Relaxed structures from a DFT study of the etch step (*O)2SiF2 + CH2F2(g) → (*O)SiF3 + *OCH2F (CH2F2 breaking the Si-O back bond) on α-quartz SiO2(0001) with 9.7 geminal silanols per nm²

They can include metastable forms, forms that only their symmetry keeps from distorting, and reference structures, such as a clean host or a free molecule. Many lattices were held, and may come from another functional. Learned potentials proposed many of the starting structures, and made any amorphous part.

A slab (1 C, 4 F, 28 H, 82 O and 35 Si atoms), relaxed in r2SCAN+rVV10 with the first 56 atoms held:
150
Lattice="12.8783 0 0 -6.4392 11.153 0 0 0 27.5" pbc="T T F"
O 4.898 0.035 6
H 0.004 0.703 6.009
O 0.299 1.628 6
H 8.283 2.296 6.009
O 8.578 3.221 6
H 3.683 3.89 6.009
O 3.978 4.815 6
H -0.916 5.483 6.009
O -0.621 6.408 6
H 7.363 7.076 6.009
O 7.658 8.001 6
H 2.764 8.669 6.009
O 3.058 9.595 6
H -1.836 10.263 6.009
H 6.634 0.006 6.192
H 2.035 1.599 6.192
H 10.314 3.192 6.192
H 5.714 4.786 6.192
H 1.115 6.379 6.192
H -3.484 7.972 6.192
H 4.794 9.565 6.192
O 7.541 0.274 6.441
O 2.942 1.867 6.441
O -1.658 3.46 6.441
O 6.621 5.053 6.441
O 2.022 6.647 6.441
O -2.578 8.24 6.441
O 5.701 9.833 6.441
Si 4.106 0.968 7.098
Si -0.493 2.562 7.098
Si 7.786 4.155 7.098
Si 3.187 5.748 7.098
Si -1.413 7.341 7.098
Si 6.866 8.935 7.098
Si 2.267 10.528 7.098
O 9.677 0.513 7.697
O 5.077 2.107 7.697
O 0.478 3.7 7.697
O 8.757 5.293 7.697
O 4.157 6.887 7.697
O -0.442 8.48 7.697
O -5.042 10.073 7.697
O -0.869 1.538 8.291
O 7.41 3.131 8.291
O 2.81 4.724 8.291
O -1.789 6.317 8.291
O 6.49 7.911 8.291
O 1.891 9.504 8.291
O -2.709 11.097 8.291
Si 10.744 0.739 8.89
Si 6.144 2.333 8.89
Si 1.545 3.926 8.89
Si -3.054 5.519 8.89
Si 5.225 7.113 8.89
Si 0.625 8.706 8.89
Si -3.974 10.299 8.89
O 4.815 10.463 9.431
O 6.571 0.903 9.502
O 10.318 4.103 9.481
O 5.704 5.693 9.468
O 1.096 7.292 9.493
O -3.482 8.878 9.463
O 2.048 2.54 9.57
O 10.058 1.568 10.091
O 5.488 3.171 10.103
O 0.837 4.778 10.078
O 9.154 6.367 10.099
O 4.486 7.928 10.064
O -0.076 9.537 10.093
O -4.632 11.142 10.097
Si 4.43 9.437 10.613
Si 10.03 3.068 10.69
Si 5.443 4.67 10.689
Si 0.821 6.262 10.708
Si -3.746 7.869 10.694
Si -0.148 11.023 10.715
Si 1.771 1.463 10.755
O 2.957 9.744 11.175
O 8.573 3.319 11.332
O 7.668 8.129 11.34
O 4.853 0.055 11.436
O 0.291 1.653 11.377
O 3.982 4.844 11.355
O -0.597 6.512 11.442
O -1.717 3.27 11.826
O 6.592 4.964 11.787
O 1.987 6.478 11.808
O -2.609 8.13 11.81
O 5.496 9.606 11.805
O 7.408 0.12 11.857
O 2.859 1.614 11.961
Si 7.902 4.289 12.442
Si 6.838 8.98 12.418
Si 2.332 10.61 12.389
Si -0.437 2.563 12.498
Si 3.272 5.774 12.469
Si -1.326 7.469 12.533
Si 4.191 0.957 12.606
O 9.797 0.587 12.894
O 8.987 5.368 12.945
O -5.119 10.256 12.891
O 0.636 3.652 13.011
O 4.347 6.851 12.985
O 5.246 2.086 13.087
O -0.279 8.577 13.08
O 2.06 9.637 13.645
O 7.439 3.456 13.738
O -0.881 1.672 13.777
O 2.811 4.909 13.757
O -1.814 6.679 13.847
O 6.468 8.164 13.753
O 3.837 0.081 13.936
H 1.489 0.579 14.247
Si 10.638 0.909 14.248
C -5.282 10.702 14.153
Si 6.268 2.497 14.283
Si 1.537 4.074 14.284
Si -3.004 5.665 14.288
Si 5.255 7.226 14.277
Si 0.823 8.806 14.254
H 6.629 10.516 14.612
O -2.123 4.408 14.83
O 7.162 1.285 14.89
O 1.498 7.468 14.86
O 6.041 6.003 14.974
F -4.363 9.901 14.989
O 2.255 2.831 15.058
H 10.322 3.558 15.081
H 1.027 6.636 15.088
H 4.316 9.866 15.109
O 4.669 10.775 15.077
H 8.836 1.772 15.214
O 9.8 1.958 15.169
H -0.37 4.801 15.188
H 5.673 5.12 15.189
H 6.798 0.458 15.256
O 0.598 4.968 15.274
H 7.965 6.262 15.304
H 3.356 7.817 15.271
O 4.297 8.077 15.29
O 5.419 3.403 15.353
O 8.928 6.299 15.424
O 0.232 9.776 15.423
H 4.497 3.147 15.496
Si -2.769 10.998 15.526
H 1.816 2.391 15.794
H -0.508 9.461 15.957
F 4.877 0.733 16.11
F -2.333 9.584 16.106
F 2.532 0.562 16.384

A slab (1 C, 4 F, 28 H, 82 O and 35 Si atoms), relaxed in r2SCAN+rVV10 with the first 56 atoms held:
150
Lattice="12.8783 0 0 -6.4392 11.153 0 0 0 27.5" pbc="T T F"
O 4.898 0.035 6
H 0.004 0.703 6.009
O 0.299 1.628 6
H 8.283 2.296 6.009
O 8.578 3.221 6
H 3.683 3.89 6.009
O 3.978 4.815 6
H -0.916 5.483 6.009
O -0.621 6.408 6
H 7.363 7.076 6.009
O 7.658 8.001 6
H 2.764 8.669 6.009
O 3.058 9.595 6
H -1.836 10.263 6.009
H 6.634 0.006 6.192
H 2.035 1.599 6.192
H 10.314 3.192 6.192
H 5.714 4.786 6.192
H 1.115 6.379 6.192
H -3.484 7.972 6.192
H 4.794 9.565 6.192
O 7.541 0.274 6.441
O 2.942 1.867 6.441
O -1.658 3.46 6.441
O 6.621 5.053 6.441
O 2.022 6.647 6.441
O -2.578 8.24 6.441
O 5.701 9.833 6.441
Si 4.106 0.968 7.098
Si -0.493 2.562 7.098
Si 7.786 4.155 7.098
Si 3.187 5.748 7.098
Si -1.413 7.341 7.098
Si 6.866 8.935 7.098
Si 2.267 10.528 7.098
O 9.677 0.513 7.697
O 5.077 2.107 7.697
O 0.478 3.7 7.697
O 8.757 5.293 7.697
O 4.157 6.887 7.697
O -0.442 8.48 7.697
O -5.042 10.073 7.697
O -0.869 1.538 8.291
O 7.41 3.131 8.291
O 2.81 4.724 8.291
O -1.789 6.317 8.291
O 6.49 7.911 8.291
O 1.891 9.504 8.291
O -2.709 11.097 8.291
Si 10.744 0.739 8.89
Si 6.144 2.333 8.89
Si 1.545 3.926 8.89
Si -3.054 5.519 8.89
Si 5.225 7.113 8.89
Si 0.625 8.706 8.89
Si -3.974 10.299 8.89
O -3.453 8.878 9.439
O 4.821 10.467 9.444
O 6.565 0.908 9.517
O 10.319 4.104 9.484
O 5.701 5.695 9.472
O 1.105 7.296 9.494
O 2.037 2.537 9.571
O 10.054 1.569 10.088
O 5.481 3.182 10.101
O 0.844 4.784 10.081
O 9.148 6.364 10.093
O 4.484 7.929 10.064
O -0.086 9.535 10.086
O -4.636 11.133 10.099
Si 4.417 9.436 10.616
Si 10.027 3.066 10.689
Si 5.442 4.679 10.699
Si 0.827 6.27 10.712
Si -3.75 7.872 10.663
Si -0.166 11.015 10.718
Si 1.756 1.456 10.753
O 7.642 8.161 11.241
O 2.936 9.747 11.153
O 8.568 3.314 11.33
O 4.825 0.041 11.422
O 0.272 1.634 11.369
O 4.004 4.886 11.402
O -0.598 6.534 11.433
O -1.724 3.262 11.831
O 6.601 4.973 11.787
O 1.987 6.489 11.818
O -2.647 8.119 11.812
O 5.46 9.583 11.836
O 7.378 0.096 11.875
O 2.84 1.608 11.962
Si 7.901 4.281 12.444
Si 6.838 8.957 12.373
Si 2.303 10.573 12.39
Si -0.449 2.541 12.497
Si 3.257 5.793 12.517
Si -1.341 7.486 12.521
Si 4.167 0.935 12.6
O 9.759 0.558 12.902
O -5.132 10.23 12.873
O 0.634 3.613 13.018
O 8.988 5.352 12.955
O 5.234 2.051 13.084
O 4.295 6.883 13.091
O -0.336 8.633 13.058
O 2.051 9.566 13.621
O 7.421 3.439 13.728
O 6.547 8.048 13.665
O -0.907 1.642 13.768
O 2.784 4.89 13.769
O -1.806 6.674 13.834
O 3.802 0.059 13.928
C -5.322 10.646 14.146
Si 10.599 0.908 14.244
Si 0.787 8.772 14.238
H 1.429 0.528 14.263
Si 6.255 2.474 14.273
Si 1.528 4.033 14.299
Si -2.987 5.659 14.284
Si 5.332 7.181 14.292
H 6.577 10.449 14.574
O -2.114 4.394 14.823
O 1.33 7.387 14.817
O 7.153 1.279 14.9
O 2.286 2.791 15.046
O 6.084 5.939 14.992
F -4.42 9.85 14.979
H 10.316 3.549 15.066
H 0.837 6.583 15.065
H 4.223 9.881 15.053
O 4.587 10.779 15.114
H 6.809 0.425 15.231
H 8.811 1.789 15.207
O 9.774 1.98 15.152
H -0.406 4.684 15.2
H 5.703 5.049 15.174
O 5.391 3.382 15.333
O 0.561 4.852 15.319
H 7.989 6.217 15.308
H 4.451 3.159 15.417
O 8.95 6.287 15.43
O 4.5 8.072 15.383
O 0.243 9.789 15.402
Si -2.77 10.976 15.517
H 1.86 2.351 15.789
H -0.459 9.467 15.979
F 4.868 0.709 16.108
F -2.351 9.552 16.073
H 4.813 8.041 16.292
F 2.517 0.511 16.377

A slab (1 C, 4 F, 28 H, 82 O and 35 Si atoms), relaxed in r2SCAN+rVV10 with the first 56 atoms held:
150
Lattice="12.8783 0 0 -6.4392 11.153 0 0 0 27.5" pbc="T T F"
O 4.898 0.035 6
H 0.004 0.703 6.009
O 0.299 1.628 6
H 8.283 2.296 6.009
O 8.578 3.221 6
H 3.683 3.89 6.009
O 3.978 4.815 6
H -0.916 5.483 6.009
O -0.621 6.408 6
H 7.363 7.076 6.009
O 7.658 8.001 6
H 2.764 8.669 6.009
O 3.058 9.595 6
H -1.836 10.263 6.009
H 6.634 0.006 6.192
H 2.035 1.599 6.192
H 10.314 3.192 6.192
H 5.714 4.786 6.192
H 1.115 6.379 6.192
H -3.484 7.972 6.192
H 4.794 9.565 6.192
O 7.541 0.274 6.441
O 2.942 1.867 6.441
O -1.658 3.46 6.441
O 6.621 5.053 6.441
O 2.022 6.647 6.441
O -2.578 8.24 6.441
O 5.701 9.833 6.441
Si 4.106 0.968 7.098
Si -0.493 2.562 7.098
Si 7.786 4.155 7.098
Si 3.187 5.748 7.098
Si -1.413 7.341 7.098
Si 6.866 8.935 7.098
Si 2.267 10.528 7.098
O 9.677 0.513 7.697
O 5.077 2.107 7.697
O 0.478 3.7 7.697
O 8.757 5.293 7.697
O 4.157 6.887 7.697
O -0.442 8.48 7.697
O -5.042 10.073 7.697
O -0.869 1.538 8.291
O 7.41 3.131 8.291
O 2.81 4.724 8.291
O -1.789 6.317 8.291
O 6.49 7.911 8.291
O 1.891 9.504 8.291
O -2.709 11.097 8.291
Si 10.744 0.739 8.89
Si 6.144 2.333 8.89
Si 1.545 3.926 8.89
Si -3.054 5.519 8.89
Si 5.225 7.113 8.89
Si 0.625 8.706 8.89
Si -3.974 10.299 8.89
O -3.478 8.872 9.442
O 4.819 10.47 9.449
O 6.568 0.9 9.496
O 10.311 4.099 9.474
O 5.697 5.688 9.458
O 1.09 7.288 9.483
O 2.014 2.532 9.577
O 10.07 1.575 10.098
O 5.486 3.171 10.101
O 0.842 4.776 10.08
O 9.165 6.358 10.103
O 4.517 7.94 10.079
O -0.075 9.531 10.093
O -4.631 11.131 10.107
Si 4.483 9.446 10.649
Si 10.066 3.076 10.703
Si 5.451 4.671 10.686
Si 0.818 6.261 10.699
Si -3.73 7.865 10.676
Si -0.137 11.018 10.709
Si 1.762 1.452 10.768
O 3.018 9.74 11.245
O 7.684 8.096 11.321
O 4.873 0.043 11.449
O 0.302 1.609 11.445
O 8.624 3.321 11.392
O 3.997 4.856 11.367
O -0.601 6.491 11.437
O 7.429 0.12 11.832
O -1.642 3.306 11.791
O 6.619 4.97 11.761
O 1.989 6.498 11.789
O -2.588 8.146 11.779
O 5.577 9.625 11.819
O 2.893 1.625 11.927
Si 6.911 8.957 12.429
Si 2.338 10.626 12.412
Si -0.421 2.56 12.541
Si 7.92 4.318 12.455
Si 3.28 5.812 12.454
Si -1.315 7.481 12.507
Si 4.232 1.013 12.572
O 9.758 0.631 12.931
O 5.279 2.184 12.961
O 8.99 5.412 12.957
O 4.348 6.904 12.951
O -0.236 8.577 13.014
O -4.968 10.122 12.976
O 0.697 3.599 13.07
O 6.503 8.12 13.746
O 2.027 9.684 13.683
O -1 1.775 13.826
O 7.413 3.531 13.771
O 2.819 4.996 13.769
O -1.811 6.739 13.847
O 3.998 0.221 13.997
F 1.386 0.86 14.147
Si 6.216 2.565 14.234
Si 0.801 8.807 14.239
C -5.428 10.684 14.16
Si 10.537 1.009 14.306
Si 1.577 4.125 14.317
Si -3.009 5.74 14.297
Si 5.244 7.247 14.259
H 6.366 10.665 14.259
O 7.072 1.326 14.848
O -2.14 4.491 14.872
O 1.48 7.506 14.905
O 5.966 6.002 14.989
H -4.97 10.2 15.027
H 10.288 3.647 15.112
H 1.029 6.643 15.079
H 4.291 9.963 15.126
H 8.733 1.892 15.242
O 9.689 2.091 15.179
O 2.392 3.027 15.199
H -0.375 4.859 15.156
O 0.589 5.046 15.236
H 5.567 5.137 15.206
O 4.31 8.155 15.246
O 4.491 10.912 15.228
H 6.697 0.552 15.294
H 4.316 3.219 15.294
O 5.283 3.353 15.317
H 7.953 6.321 15.298
H 3.369 7.897 15.255
O 8.913 6.409 15.408
O 0.077 9.724 15.387
H 1.947 2.238 15.53
Si -2.562 11.027 15.543
F -2.666 9.479 15.765
H -0.224 9.264 16.176
F 2.633 0.498 16.289
F 5.051 0.464 16.413

A slab (1 C, 4 F, 28 H, 82 O and 35 Si atoms), relaxed in r2SCAN+rVV10 with the first 56 atoms held:
150
Lattice="12.8783 0 0 -6.4392 11.153 0 0 0 27.5" pbc="T T F"
O 4.898 0.035 6
H 0.004 0.703 6.009
O 0.299 1.628 6
H 8.283 2.296 6.009
O 8.578 3.222 6
H 3.683 3.89 6.009
O 3.978 4.815 6
H -0.916 5.483 6.009
O -0.621 6.408 6
H 7.363 7.076 6.009
O 7.658 8.001 6
H 2.764 8.669 6.009
O 3.058 9.595 6
H -1.836 10.263 6.009
H 6.634 0.006 6.192
H 2.035 1.599 6.192
H 10.314 3.192 6.192
H 5.714 4.786 6.192
H 1.115 6.379 6.192
H -3.484 7.972 6.192
H 4.794 9.565 6.192
O 7.541 0.274 6.441
O 2.942 1.867 6.441
O -1.658 3.46 6.441
O 6.621 5.054 6.441
O 2.022 6.647 6.441
O -2.578 8.24 6.441
O 5.701 9.833 6.441
Si 4.106 0.968 7.098
Si -0.493 2.562 7.098
Si 7.786 4.155 7.098
Si 3.186 5.748 7.098
Si -1.413 7.342 7.098
Si 6.866 8.935 7.098
Si 2.267 10.528 7.098
O 9.677 0.514 7.697
O 5.077 2.107 7.697
O 0.478 3.7 7.697
O 8.757 5.293 7.697
O 4.157 6.887 7.697
O -0.442 8.48 7.697
O -5.042 10.073 7.697
O -0.869 1.538 8.291
O 7.41 3.131 8.291
O 2.81 4.724 8.291
O -1.789 6.317 8.291
O 6.49 7.911 8.291
O 1.891 9.504 8.291
O -2.709 11.097 8.291
Si 10.744 0.739 8.89
Si 6.144 2.333 8.89
Si 1.545 3.926 8.89
Si -3.054 5.519 8.89
Si 5.224 7.113 8.89
Si 0.625 8.706 8.89
Si -3.974 10.299 8.89
O 4.816 10.462 9.43
O 6.57 0.904 9.504
O 10.319 4.103 9.481
O 5.704 5.694 9.469
O 1.095 7.293 9.495
O -3.482 8.878 9.463
O 2.048 2.541 9.571
O 10.059 1.568 10.092
O 5.488 3.172 10.104
O 0.837 4.778 10.078
O 9.155 6.366 10.1
O 4.485 7.928 10.065
O -0.076 9.537 10.093
O -4.632 11.142 10.098
Si 4.43 9.437 10.613
Si 10.032 3.068 10.691
Si 5.443 4.67 10.69
Si 0.821 6.262 10.709
Si -3.745 7.868 10.694
Si -0.149 11.023 10.717
Si 1.771 1.462 10.756
O 2.957 9.747 11.175
O 8.575 3.32 11.334
O 7.668 8.129 11.339
O 4.852 0.052 11.438
O 0.291 1.652 11.377
O 3.983 4.844 11.357
O -0.597 6.51 11.445
O -1.715 3.271 11.827
O 6.592 4.965 11.787
O 1.987 6.478 11.809
O -2.608 8.129 11.811
O 5.497 9.606 11.804
O 7.407 0.119 11.859
O 2.859 1.613 11.962
Si 7.902 4.29 12.443
Si 6.84 8.981 12.417
Si 2.331 10.611 12.39
Si -0.436 2.562 12.499
Si 3.273 5.775 12.471
Si -1.326 7.468 12.535
Si 4.191 0.957 12.608
O 9.795 0.588 12.895
O 8.987 5.37 12.947
O -5.116 10.256 12.888
O 0.639 3.649 13.013
O 4.346 6.853 12.987
O 5.248 2.087 13.085
O -0.279 8.577 13.083
O 2.062 9.634 13.644
O 7.438 3.458 13.739
O -0.882 1.672 13.777
O 2.812 4.91 13.759
O 6.469 8.165 13.751
O 3.839 0.087 13.942
O -1.815 6.68 13.85
H 1.487 0.577 14.247
Si 10.637 0.908 14.249
C -5.283 10.7 14.152
Si 6.267 2.499 14.283
Si 1.539 4.074 14.286
Si -3.003 5.663 14.29
Si 5.257 7.228 14.277
Si 0.824 8.807 14.255
H 6.626 10.515 14.606
O -2.118 4.405 14.827
O 7.161 1.289 14.893
O 1.497 7.469 14.865
O 6.042 6.004 14.974
F -4.368 9.901 14.987
O 2.261 2.834 15.063
H 10.325 3.556 15.08
H 1.024 6.637 15.091
H 4.317 9.864 15.11
O 4.667 10.775 15.079
H 8.836 1.774 15.214
O 9.801 1.958 15.171
H -0.371 4.796 15.185
H 5.673 5.121 15.187
H 6.798 0.46 15.256
O 0.597 4.966 15.274
H 7.967 6.259 15.307
H 3.359 7.818 15.273
O 4.301 8.08 15.292
O 5.414 3.404 15.35
O 8.93 6.285 15.432
O 0.234 9.78 15.422
H 4.488 3.155 15.482
Si -2.765 10.999 15.531
H 1.821 2.392 15.796
H -0.503 9.465 15.959
F 4.88 0.728 16.124
F -2.335 9.58 16.101
F 2.532 0.558 16.386
